Relaxed structures from a DFT study of anatase TiO2 with 2 Y for Ti and 2 F for O in 8 formula units; lowest arrangement found, stress-free

They can include metastable forms, forms that only their symmetry keeps from distorting, and reference structures, such as a clean host or a free molecule. Many lattices were held, and may come from another functional. Learned potentials proposed many of the starting structures, and made any amorphous part.

A crystal, started in the anatase structure (Ti3YO7F), relaxed in PBEsol with the lattice free:
{"group": "P-1", "cell": {"a": 5.21, "b": 5.261, "c": 10.774, "alpha": 96.03, "beta": 96.43, "gamma": 91.31}, "sites": [["F", "2i", 0.0732, 0.3847, 0.4064], ["O", "2i", 0.1371, 0.8904, 0.4251], ["O", "2i", 0.1399, 0.8902, 0.7907], ["O", "2i", 0.2337, 0.5256, 0.967], ["O", "2i", 0.246, 0.5215, 0.2129], ["O", "2i", 0.2605, 0.0546, 0.0424], ["O", "2i", 0.388, 0.1887, 0.6687], ["O", "2i", 0.4227, 0.6699, 0.5764], ["Ti", "2i", 0.0389, 0.2918, 0.104], ["Ti", "2i", 0.1566, 0.9139, 0.6162], ["Ti", "2i", 0.3618, 0.611, 0.3891], ["Y", "2i", 0.4658, 0.219, 0.8836]]}

A crystal, started in the anatase structure (Ti3YO7F), relaxed in r2SCAN+rVV10 with the lattice free:
{"group": "P-1", "cell": {"a": 5.208, "b": 5.261, "c": 10.804, "alpha": 96.19, "beta": 96.42, "gamma": 91.23}, "sites": [["F", "2i", 0.0718, 0.3858, 0.4069], ["O", "2i", 0.1398, 0.8926, 0.4255], ["O", "2i", 0.1415, 0.8911, 0.7901], ["O", "2i", 0.2335, 0.5273, 0.9664], ["O", "2i", 0.2444, 0.5233, 0.2132], ["O", "2i", 0.2592, 0.0556, 0.0428], ["O", "2i", 0.3839, 0.1927, 0.6676], ["O", "2i", 0.425, 0.6722, 0.5764], ["Ti", "2i", 0.0369, 0.291, 0.1051], ["Ti", "2i", 0.1567, 0.9145, 0.6157], ["Ti", "2i", 0.3621, 0.6103, 0.3888], ["Y", "2i", 0.4657, 0.2188, 0.8829]]}

A crystal, started in the anatase structure (Ti3YO7F), relaxed in LDA with the lattice free:
{"group": "P-1", "cell": {"a": 5.173, "b": 5.19, "c": 10.693, "alpha": 96.6, "beta": 96.68, "gamma": 91.73}, "sites": [["F", "2i", 0.0687, 0.3861, 0.4074], ["O", "2i", 0.1379, 0.8903, 0.4246], ["O", "2i", 0.1451, 0.891, 0.7899], ["O", "2i", 0.2332, 0.5189, 0.9672], ["O", "2i", 0.2435, 0.5089, 0.2114], ["O", "2i", 0.2517, 0.0391, 0.0368], ["O", "2i", 0.3878, 0.1948, 0.6693], ["O", "2i", 0.4264, 0.674, 0.5762], ["Ti", "2i", 0.0273, 0.2794, 0.0992], ["Ti", "2i", 0.1582, 0.9157, 0.6142], ["Ti", "2i", 0.3601, 0.6045, 0.3871], ["Y", "2i", 0.4679, 0.2208, 0.8823]]}
